Relaxed structures from a DFT study of CoCp(CO)2 adsorbed on Mo(110), with half a layer of O in threefold hollows (2×1)

They can include metastable forms and reference structures, such as a clean host or a free molecule. Learned potentials proposed many of the starting structures, and made any amorphous part.

A slab (C7CoH5Mo64O10), relaxed in r2SCAN+rVV10 with the first 32 atoms held:
87
Lattice="10.8912 0 0 -3.6304 10.2683 0 0 0 29" pbc="T T F"
Mo 0.908 1.284 5
Mo 3.63 1.284 5
Mo 6.353 1.284 5
Mo 9.076 1.284 5
Mo 0 3.851 5
Mo 2.723 3.851 5
Mo 5.446 3.851 5
Mo 8.168 3.851 5
Mo -0.908 6.418 5
Mo 1.815 6.418 5
Mo 4.538 6.418 5
Mo 7.261 6.418 5
Mo -1.815 8.985 5
Mo 0.908 8.985 5
Mo 3.63 8.985 5
Mo 6.353 8.985 5
Mo 0 0 7.223
Mo 2.723 0 7.223
Mo 5.446 0 7.223
Mo 8.168 0 7.223
Mo -0.908 2.567 7.223
Mo 1.815 2.567 7.223
Mo 4.538 2.567 7.223
Mo 7.261 2.567 7.223
Mo -1.815 5.134 7.223
Mo 0.908 5.134 7.223
Mo 3.63 5.134 7.223
Mo 6.353 5.134 7.223
Mo -2.723 7.701 7.223
Mo 0 7.701 7.223
Mo 2.723 7.701 7.223
Mo 5.446 7.701 7.223
Mo 3.616 1.303 9.448
Mo 9.058 1.29 9.398
Mo -0.014 3.842 9.446
Mo 8.135 3.853 9.394
Mo 7.247 6.444 9.413
Mo 0.889 8.987 9.434
Mo 3.641 9.018 9.448
Mo 6.342 9.007 9.415
Mo 0.912 1.288 9.474
Mo 6.323 1.303 9.486
Mo 2.714 3.868 9.488
Mo 5.421 3.888 9.491
Mo -0.908 6.408 9.483
Mo 1.815 6.414 9.47
Mo 4.53 6.451 9.5
Mo -1.807 8.984 9.486
Mo 5.364 0.097 11.626
Mo 10.781 0.052 11.611
Mo 9.837 2.635 11.566
Mo 8.953 5.211 11.59
Mo 2.651 7.829 11.608
Mo 8.084 7.784 11.624
Mo 1.784 2.502 11.7
Mo 7.279 2.531 11.666
Mo 4.454 2.599 11.717
Mo 6.354 5.109 11.665
Mo 0.031 7.684 11.747
Mo 5.464 7.663 11.673
Mo -0.894 10.208 11.691
Mo 4.561 10.229 11.669
Mo 0.859 5.044 11.768
Mo 3.475 5.208 11.897
O 1.295 0.863 12.806
O 6.766 0.896 12.812
O 0.274 3.345 12.82
O 5.999 3.505 12.832
O -0.634 5.998 12.831
O -1.417 8.613 12.844
O 4.116 8.642 12.822
O 5.114 6.107 12.892
C 2.087 6.338 13.22
O 1.559 7.52 13.432
C 3.32 3.713 13.452
O 3.713 2.582 13.788
Co 2.26 4.927 14.298
H -0.375 4.566 15.2
H 1.385 2.559 15.515
C 0.632 4.658 15.575
C 1.562 3.601 15.736
H 0.868 6.866 15.782
C 1.295 5.88 15.878
C 2.807 4.174 16.14
C 2.64 5.585 16.232
H 3.729 3.634 16.289
H 3.411 6.302 16.467

A slab (C7CoH5Mo64O10), relaxed in r2SCAN+rVV10 with the first 32 atoms held:
87
Lattice="10.8912 0 0 -3.6304 10.2683 0 0 0 29" pbc="T T F"
Mo 0.908 1.284 5
Mo 3.63 1.284 5
Mo 6.353 1.284 5
Mo 9.076 1.284 5
Mo 0 3.851 5
Mo 2.723 3.851 5
Mo 5.446 3.851 5
Mo 8.168 3.851 5
Mo -0.908 6.418 5
Mo 1.815 6.418 5
Mo 4.538 6.418 5
Mo 7.261 6.418 5
Mo -1.815 8.985 5
Mo 0.908 8.985 5
Mo 3.63 8.985 5
Mo 6.353 8.985 5
Mo 0 0 7.223
Mo 2.723 0 7.223
Mo 5.446 0 7.223
Mo 8.168 0 7.223
Mo -0.908 2.567 7.223
Mo 1.815 2.567 7.223
Mo 4.538 2.567 7.223
Mo 7.261 2.567 7.223
Mo -1.815 5.134 7.223
Mo 0.908 5.134 7.223
Mo 3.63 5.134 7.223
Mo 6.353 5.134 7.223
Mo -2.723 7.701 7.223
Mo 0 7.701 7.223
Mo 2.723 7.701 7.223
Mo 5.446 7.701 7.223
Mo 0.893 1.275 9.445
Mo 9.043 1.286 9.394
Mo 8.155 3.877 9.413
Mo 1.797 6.42 9.434
Mo 7.25 6.439 9.415
Mo 4.548 6.451 9.448
Mo 0.894 9.004 9.448
Mo 6.335 8.992 9.398
Mo 3.622 1.3 9.488
Mo 6.329 1.321 9.492
Mo 0 3.841 9.483
Mo 2.723 3.847 9.47
Mo 5.437 3.884 9.499
Mo -0.899 6.417 9.486
Mo -1.811 8.989 9.474
Mo 3.6 9.005 9.486
Mo 10.745 0.068 11.565
Mo 9.86 2.643 11.59
Mo 8.992 5.217 11.624
Mo 3.559 5.262 11.607
Mo 2.641 7.799 11.626
Mo 8.058 7.753 11.611
Mo 5.362 0.032 11.718
Mo 7.262 2.542 11.665
Mo 0.938 5.117 11.747
Mo 6.372 5.096 11.673
Mo 0.014 7.641 11.691
Mo 5.469 7.662 11.669
Mo -0.939 10.203 11.699
Mo 4.556 10.232 11.666
Mo 1.766 2.477 11.768
Mo 4.383 2.641 11.896
O 1.182 0.777 12.819
O 6.907 0.938 12.832
O 0.274 3.431 12.831
O -0.509 6.046 12.844
O 5.024 6.075 12.822
O -1.428 8.564 12.805
O 4.043 8.597 12.812
O 6.021 3.54 12.891
C 2.993 3.772 13.217
O 2.466 4.954 13.43
C 4.228 1.147 13.452
O 4.622 0.017 13.791
Co 3.165 2.361 14.295
H 0.537 1.94 15.198
H -1.284 10.251 15.533
C 1.541 2.062 15.573
C 2.497 1.031 15.744
H 1.72 4.277 15.758
C 2.172 3.304 15.864
C 3.728 1.639 16.143
C 3.525 3.046 16.222
H 4.663 1.125 16.299
H 4.276 3.786 16.449

A slab (C7CoH5Mo64O10), relaxed in r2SCAN+rVV10 with the first 32 atoms held:
87
Lattice="10.8912 0 0 -3.6304 10.2683 0 0 0 29" pbc="T T F"
Mo 0.908 1.284 5
Mo 3.63 1.284 5
Mo 6.353 1.284 5
Mo 9.076 1.284 5
Mo 0 3.851 5
Mo 2.723 3.851 5
Mo 5.446 3.851 5
Mo 8.168 3.851 5
Mo -0.908 6.418 5
Mo 1.815 6.418 5
Mo 4.538 6.418 5
Mo 7.261 6.418 5
Mo -1.815 8.985 5
Mo 0.908 8.985 5
Mo 3.63 8.985 5
Mo 6.353 8.985 5
Mo 0 0 7.223
Mo 2.723 0 7.223
Mo 5.446 0 7.223
Mo 8.168 0 7.223
Mo -0.908 2.567 7.223
Mo 1.815 2.567 7.223
Mo 4.538 2.567 7.223
Mo 7.261 2.567 7.223
Mo -1.815 5.134 7.223
Mo 0.908 5.134 7.223
Mo 3.63 5.134 7.223
Mo 6.353 5.134 7.223
Mo -2.723 7.701 7.223
Mo 0 7.701 7.223
Mo 2.723 7.701 7.223
Mo 5.446 7.701 7.223
Mo 3.616 1.303 9.449
Mo 9.058 1.29 9.398
Mo -0.014 3.842 9.445
Mo 8.135 3.853 9.394
Mo 7.247 6.444 9.413
Mo 0.889 8.987 9.435
Mo 3.641 9.018 9.448
Mo 6.342 9.007 9.415
Mo 0.911 1.288 9.474
Mo 6.323 1.303 9.486
Mo 2.714 3.868 9.488
Mo 5.421 3.888 9.491
Mo -0.908 6.408 9.483
Mo 1.815 6.414 9.47
Mo 4.529 6.451 9.5
Mo -1.807 8.984 9.486
Mo 5.364 0.098 11.626
Mo 10.781 0.052 11.611
Mo 9.837 2.635 11.565
Mo 8.953 5.211 11.59
Mo 2.651 7.829 11.608
Mo 8.085 7.784 11.624
Mo 1.784 2.502 11.699
Mo 7.279 2.531 11.666
Mo 4.454 2.6 11.719
Mo 6.355 5.109 11.665
Mo 0.031 7.684 11.748
Mo 5.464 7.663 11.673
Mo -0.894 10.208 11.691
Mo 4.561 10.229 11.669
Mo 0.859 5.044 11.768
Mo 3.475 5.208 11.896
O 1.295 0.863 12.806
O 6.766 0.896 12.812
O 0.274 3.344 12.819
O 6 3.506 12.832
O -0.633 5.998 12.831
O -1.417 8.613 12.844
O 4.116 8.642 12.822
O 5.114 6.107 12.891
C 2.086 6.338 13.217
O 1.559 7.52 13.431
C 3.321 3.712 13.453
O 3.72 2.585 13.793
Co 2.257 4.926 14.295
H -0.371 4.509 15.199
H 1.436 2.549 15.534
C 0.633 4.63 15.573
C 1.588 3.597 15.745
H 0.816 6.844 15.758
C 1.266 5.87 15.865
C 2.82 4.204 16.143
C 2.619 5.61 16.223
H 3.754 3.688 16.298
H 3.371 6.349 16.45

A slab (C7CoH5Mo64O10), relaxed in r2SCAN+rVV10 with the first 32 atoms held:
87
Lattice="10.8912 0 0 -3.6304 10.2683 0 0 0 29" pbc="T T F"
Mo 0.908 1.284 5
Mo 3.63 1.284 5
Mo 6.353 1.284 5
Mo 9.076 1.284 5
Mo 0 3.851 5
Mo 2.723 3.851 5
Mo 5.446 3.851 5
Mo 8.168 3.851 5
Mo -0.908 6.418 5
Mo 1.815 6.418 5
Mo 4.538 6.418 5
Mo 7.261 6.418 5
Mo -1.815 8.985 5
Mo 0.908 8.985 5
Mo 3.63 8.985 5
Mo 6.353 8.985 5
Mo 0 0 7.223
Mo 2.723 0 7.223
Mo 5.446 0 7.223
Mo 8.168 0 7.223
Mo -0.908 2.567 7.223
Mo 1.815 2.567 7.223
Mo 4.538 2.567 7.223
Mo 7.261 2.567 7.223
Mo -1.815 5.134 7.223
Mo 0.908 5.134 7.223
Mo 3.63 5.134 7.223
Mo 6.353 5.134 7.223
Mo -2.723 7.701 7.223
Mo 0 7.701 7.223
Mo 2.723 7.701 7.223
Mo 5.446 7.701 7.223
Mo 3.617 1.303 9.449
Mo 9.058 1.29 9.398
Mo -0.015 3.842 9.444
Mo 8.135 3.853 9.394
Mo 7.247 6.444 9.413
Mo 0.889 8.987 9.435
Mo 3.641 9.018 9.448
Mo 6.342 9.007 9.415
Mo 0.912 1.288 9.474
Mo 6.323 1.303 9.487
Mo 2.714 3.868 9.488
Mo 5.421 3.888 9.492
Mo -0.908 6.408 9.483
Mo 1.815 6.414 9.47
Mo 4.529 6.451 9.5
Mo -1.807 8.984 9.486
Mo 5.364 0.097 11.626
Mo 10.781 0.052 11.611
Mo 9.836 2.635 11.565
Mo 8.953 5.211 11.59
Mo 2.651 7.829 11.608
Mo 8.084 7.784 11.624
Mo 1.783 2.502 11.698
Mo 7.279 2.531 11.665
Mo 4.453 2.601 11.72
Mo 6.355 5.109 11.665
Mo 0.031 7.684 11.748
Mo 5.464 7.663 11.673
Mo -0.894 10.209 11.691
Mo 4.561 10.229 11.669
Mo 0.858 5.044 11.767
Mo 3.475 5.207 11.896
O 1.296 0.863 12.806
O 6.766 0.896 12.812
O 0.274 3.344 12.818
O 6.001 3.506 12.831
O -0.634 5.997 12.831
O -1.417 8.613 12.844
O 4.116 8.641 12.822
O 5.113 6.106 12.891
C 2.084 6.336 13.216
O 1.56 7.52 13.431
C 3.322 3.711 13.454
O 3.727 2.587 13.798
Co 2.253 4.924 14.293
H -0.363 4.432 15.202
H 1.506 2.537 15.561
C 0.637 4.59 15.575
H 0.747 6.811 15.73
C 1.625 3.591 15.758
C 1.229 5.854 15.85
C 2.837 4.242 16.148
C 2.589 5.642 16.211
H 3.788 3.759 16.31
H 3.317 6.408 16.428

A slab (C7CoH5Mo64O10), relaxed in r2SCAN+rVV10 with the first 32 atoms held:
87
Lattice="10.8912 0 0 -3.6304 10.2683 0 0 0 29" pbc="T T F"
Mo 0.908 1.284 5
Mo 3.63 1.284 5
Mo 6.353 1.284 5
Mo 9.076 1.284 5
Mo 0 3.851 5
Mo 2.723 3.851 5
Mo 5.446 3.851 5
Mo 8.168 3.851 5
Mo -0.908 6.418 5
Mo 1.815 6.418 5
Mo 4.538 6.418 5
Mo 7.261 6.418 5
Mo -1.815 8.985 5
Mo 0.908 8.985 5
Mo 3.63 8.985 5
Mo 6.353 8.985 5
Mo 0 0 7.223
Mo 2.723 0 7.223
Mo 5.446 0 7.223
Mo 8.168 0 7.223
Mo -0.908 2.567 7.223
Mo 1.815 2.567 7.223
Mo 4.538 2.567 7.223
Mo 7.261 2.567 7.223
Mo -1.815 5.134 7.223
Mo 0.908 5.134 7.223
Mo 3.63 5.134 7.223
Mo 6.353 5.134 7.223
Mo -2.723 7.701 7.223
Mo 0 7.701 7.223
Mo 2.723 7.701 7.223
Mo 5.446 7.701 7.223
Mo 9.066 1.294 9.412
Mo -0.024 3.834 9.447
Mo 8.136 3.854 9.41
Mo 1.798 6.431 9.439
Mo 7.246 6.437 9.431
Mo 0.892 8.99 9.443
Mo 3.651 9.019 9.444
Mo 6.341 8.997 9.416
Mo 0.901 1.28 9.47
Mo 3.612 1.298 9.451
Mo 6.333 1.302 9.496
Mo 2.698 3.852 9.46
Mo 5.427 3.88 9.506
Mo -0.917 6.415 9.488
Mo 4.531 6.452 9.489
Mo -1.809 8.981 9.486
Mo 5.376 0.111 11.639
Mo 10.8 0.073 11.607
Mo 9.889 2.667 11.591
Mo 8.953 5.204 11.622
Mo 2.641 7.828 11.618
Mo 8.075 7.793 11.635
Mo 7.305 2.538 11.686
Mo 4.481 2.594 11.708
Mo 0.842 5.084 11.711
Mo 6.347 5.083 11.7
Mo 3.463 5.199 11.685
Mo 5.459 7.663 11.69
Mo -0.889 10.209 11.691
Mo 4.569 10.227 11.669
Mo 1.84 2.544 11.75
Mo 0.044 7.684 11.767
O 1.298 0.847 12.804
O 6.802 0.901 12.821
O 0.372 3.436 12.849
O -0.636 6.006 12.835
O -1.413 8.616 12.848
O 4.122 8.634 12.837
O 5.982 3.459 12.872
O 5.009 6.06 12.921
C 2.12 6.213 13.12
C 3.428 3.881 13.327
O 1.552 7.395 13.402
O 3.178 2.692 13.637
Co 3.592 5.49 14.236
H 3.781 7.948 15.652
H 5.85 6.23 15.757
H 1.518 6.502 15.81
C 3.715 6.883 15.807
C 4.81 5.968 15.88
C 2.523 6.117 15.888
H 4.892 3.747 16.034
H 2.189 3.909 16.021
C 2.878 4.739 15.988
C 4.308 4.653 16.008

A slab (C7CoH5Mo64O10), relaxed in rev-vdW-DF2 with the first 32 atoms held:
87
Lattice="10.9054 0 0 -3.6351 10.2817 0 0 0 29.0377" pbc="T T F"
Mo 0.909 1.286 5.007
Mo 3.635 1.286 5.007
Mo 6.361 1.286 5.007
Mo 9.088 1.286 5.007
Mo 0 3.856 5.007
Mo 2.727 3.856 5.007
Mo 5.453 3.856 5.007
Mo 8.179 3.856 5.007
Mo -0.909 6.426 5.007
Mo 1.817 6.426 5.007
Mo 4.544 6.426 5.007
Mo 7.27 6.426 5.007
Mo -1.817 8.997 5.007
Mo 0.909 8.997 5.007
Mo 3.635 8.997 5.007
Mo 6.361 8.997 5.007
Mo 0 0 7.232
Mo 2.727 0 7.232
Mo 5.453 0 7.232
Mo 8.179 0 7.232
Mo -0.909 2.57 7.232
Mo 1.817 2.57 7.232
Mo 4.544 2.57 7.232
Mo 7.27 2.57 7.232
Mo -1.817 5.141 7.232
Mo 0.909 5.141 7.232
Mo 3.635 5.141 7.232
Mo 6.361 5.141 7.232
Mo -2.727 7.711 7.232
Mo 0 7.711 7.232
Mo 2.727 7.711 7.232
Mo 5.453 7.711 7.232
Mo 9.066 1.29 9.406
Mo 8.143 3.859 9.403
Mo 7.254 6.454 9.422
Mo 6.349 9.019 9.426
Mo 0.911 1.289 9.486
Mo 3.619 1.306 9.462
Mo 6.328 1.304 9.497
Mo -0.016 3.846 9.452
Mo 2.715 3.874 9.501
Mo 5.425 3.893 9.5
Mo -0.908 6.416 9.498
Mo 1.816 6.422 9.485
Mo 4.531 6.458 9.514
Mo -1.81 8.996 9.499
Mo 0.889 8.997 9.451
Mo 3.643 9.029 9.458
Mo 5.368 0.102 11.641
Mo 10.794 0.063 11.626
Mo 9.843 2.639 11.576
Mo 8.958 5.227 11.601
Mo 2.662 7.843 11.625
Mo 8.092 7.801 11.638
Mo 1.769 2.512 11.706
Mo 7.282 2.539 11.671
Mo 4.453 2.614 11.74
Mo 6.355 5.125 11.67
Mo 5.465 7.68 11.683
Mo -0.9 10.232 11.709
Mo 4.559 10.248 11.678
Mo 0.849 5.055 11.788
Mo 0.025 7.7 11.77
Mo 3.49 5.207 11.911
O 1.302 0.871 12.837
O 6.782 0.901 12.833
O 0.261 3.348 12.841
O 6.025 3.524 12.85
O -0.644 6.006 12.859
O 5.119 6.118 12.914
O -1.421 8.627 12.871
O 4.129 8.657 12.85
C 2.064 6.327 13.197
O 1.551 7.53 13.436
C 3.339 3.674 13.48
O 3.81 2.582 13.861
Co 2.256 4.906 14.295
H -0.361 4.383 15.263
H 1.563 2.526 15.647
C 0.649 4.572 15.616
H 0.715 6.81 15.713
C 1.663 3.596 15.812
C 1.223 5.859 15.849
C 2.872 4.284 16.173
C 2.596 5.684 16.203
H 3.84 3.82 16.34
H 3.315 6.476 16.397

A slab (C7CoH5Mo64O10), relaxed in vdW-DF2 with the first 32 atoms held:
87
Lattice="11.1831 0 0 -3.7277 10.5435 0 0 0 29.7772" pbc="T T F"
Mo 0.932 1.318 5.134
Mo 3.727 1.318 5.134
Mo 6.523 1.318 5.134
Mo 9.319 1.318 5.134
Mo 0 3.954 5.134
Mo 2.796 3.954 5.134
Mo 5.592 3.954 5.134
Mo 8.387 3.954 5.134
Mo -0.932 6.59 5.134
Mo 1.864 6.59 5.134
Mo 4.66 6.59 5.134
Mo 7.456 6.59 5.134
Mo -1.864 9.226 5.134
Mo 0.932 9.226 5.134
Mo 3.727 9.226 5.134
Mo 6.523 9.226 5.134
Mo 0 0 7.417
Mo 2.796 0 7.417
Mo 5.592 0 7.417
Mo 8.387 0 7.417
Mo -0.932 2.636 7.417
Mo 1.864 2.636 7.417
Mo 4.66 2.636 7.417
Mo 7.456 2.636 7.417
Mo -1.864 5.272 7.417
Mo 0.932 5.272 7.417
Mo 3.727 5.272 7.417
Mo 6.523 5.272 7.417
Mo -2.796 7.907 7.417
Mo 0 7.907 7.417
Mo 2.796 7.907 7.417
Mo 5.592 7.907 7.417
Mo 9.298 1.335 9.645
Mo 0.939 1.326 9.724
Mo 3.716 1.334 9.695
Mo 6.496 1.337 9.743
Mo -0.004 3.963 9.718
Mo 2.811 3.975 9.737
Mo 5.564 3.991 9.748
Mo 8.361 3.967 9.654
Mo -0.932 6.589 9.729
Mo 1.883 6.583 9.733
Mo 7.437 6.62 9.658
Mo -1.859 9.233 9.734
Mo 0.92 9.235 9.679
Mo 3.727 9.249 9.719
Mo 6.506 9.257 9.661
Mo 4.65 6.623 9.771
Mo 5.473 0.082 11.949
Mo 11.043 0.069 11.917
Mo 10.078 2.696 11.891
Mo 9.161 5.359 11.906
Mo 8.245 7.995 11.921
Mo 1.819 2.565 11.963
Mo 4.544 2.638 12.026
Mo 7.487 2.591 11.974
Mo 0.894 5.201 12.028
Mo 6.54 5.246 11.974
Mo -0.019 7.874 11.98
Mo 5.619 7.862 11.982
Mo 2.641 8.011 11.985
Mo -0.917 10.489 12
Mo 4.692 10.505 11.973
Mo 3.497 5.311 12.36
O 1.324 0.898 13.122
O 6.931 0.91 13.124
O 0.296 3.472 13.109
O 6.164 3.597 13.129
O -0.581 6.194 13.122
O -1.473 8.828 13.129
O 4.248 8.892 13.125
O 5.283 6.275 13.222
C 3.505 3.785 14.008
C 2.45 6.511 13.968
O 2.02 7.665 14.139
O 3.921 2.643 14.233
Co 2.436 4.968 14.915
H -0.375 4.854 15.585
H 1.074 2.588 15.809
C 0.591 4.76 16.054
C 1.36 3.564 16.169
C 1.367 5.835 16.592
H 1.079 6.873 16.605
C 2.608 3.901 16.793
H 3.419 3.217 16.985
C 2.613 5.304 17.059
H 3.419 5.867 17.5
